Relaxed structures: In2Se3-oct on SnS

In the stack, the two sheets are strained by up to about 3% to share a cell.

The stack (In24S20Se36Sn20), relaxed in r2SCAN+rVV10:
100
Lattice="11.9351 0 0 -4.1585 14.3154 0 0 0 26.9908" pbc="T T F"
Sn -0.071 2.761 6.999
Sn 5.91 2.753 6.993
Sn 2.688 5.625 7.02
Sn 8.653 5.622 7.014
Sn -0.528 8.479 7.022
Sn 5.43 8.479 7.012
Sn 2.229 11.334 6.977
Sn 8.174 11.338 7.006
Sn -0.994 14.201 6.997
Sn 4.965 14.204 6.961
S 11.762 0.112 7.328
S 5.794 0.112 7.423
S 2.565 2.978 7.389
S 8.537 2.977 7.424
S -0.647 5.84 7.436
S 5.321 5.836 7.441
S 2.102 8.699 7.449
S 8.068 8.692 7.403
S -1.12 11.559 7.39
S 4.859 11.561 7.385
S 2.806 0.094 9.534
S 8.806 0.103 9.498
S -0.41 2.959 9.548
S 5.561 2.965 9.528
S 1.898 11.562 9.509
S 7.825 11.562 9.549
S 2.343 5.828 9.568
S 8.313 5.837 9.555
S -0.877 8.703 9.562
S 5.092 8.704 9.555
Sn 2.927 2.736 9.935
Sn -0.738 11.365 9.94
Sn -4.015 14.219 9.89
Sn 8.883 2.746 9.978
Sn -0.301 5.611 9.99
Sn 5.677 5.61 9.993
Sn 2.458 8.474 10.011
Sn 8.41 8.505 9.964
Sn 5.17 11.361 9.956
Sn 2.016 14.203 9.971
Se 4.273 0.182 13.242
Se 8.277 0.18 13.243
Se 6.233 3.752 13.238
Se 10.223 3.761 13.247
Se 4.202 7.346 13.234
Se 0.222 7.353 13.235
Se 2.169 10.927 13.233
Se 0.327 0.187 13.287
Se 2.25 3.785 13.262
Se 8.177 7.311 13.26
Se -1.832 10.901 13.262
Se 6.168 10.905 13.259
In 4.25 2.543 14.573
In 8.23 2.548 14.566
In 0.277 2.558 14.591
In -1.749 6.119 14.573
In 2.217 6.144 14.564
In 6.186 6.108 14.573
In 0.192 9.704 14.559
In 4.162 9.702 14.558
In 8.144 9.676 14.593
In -1.839 13.269 14.59
In 2.123 13.287 14.553
In 6.104 13.273 14.581
Se 2.281 1.356 16.244
Se 6.257 1.355 16.227
Se 10.233 1.355 16.236
Se 0.25 4.939 16.242
Se 4.216 4.929 16.231
Se 8.203 4.935 16.234
Se -1.777 8.508 16.238
Se 2.19 8.514 16.234
Se 6.157 8.505 16.231
Se 0.165 12.085 16.232
Se 4.126 12.086 16.228
Se 8.11 12.09 16.243
In 2.293 1.398 18.764
In 6.271 1.384 18.751
In 10.249 1.389 18.759
In 0.254 4.97 18.764
In 4.238 4.964 18.754
In 8.218 4.957 18.756
In -1.773 8.538 18.759
In 2.203 8.542 18.758
In 6.179 8.541 18.754
In 0.167 12.122 18.756
In 4.15 12.121 18.753
In 8.122 12.131 18.763
Se 0.307 0.168 19.982
Se 4.288 0.156 19.973
Se 8.262 0.155 19.971
Se 2.252 3.749 19.982
Se 6.229 3.732 19.973
Se 10.207 3.735 19.983
Se 0.221 7.32 19.984
Se 4.195 7.313 19.975
Se 8.172 7.311 19.97
Se -1.816 10.894 19.971
Se 2.162 10.895 19.97
Se 6.136 10.891 19.975
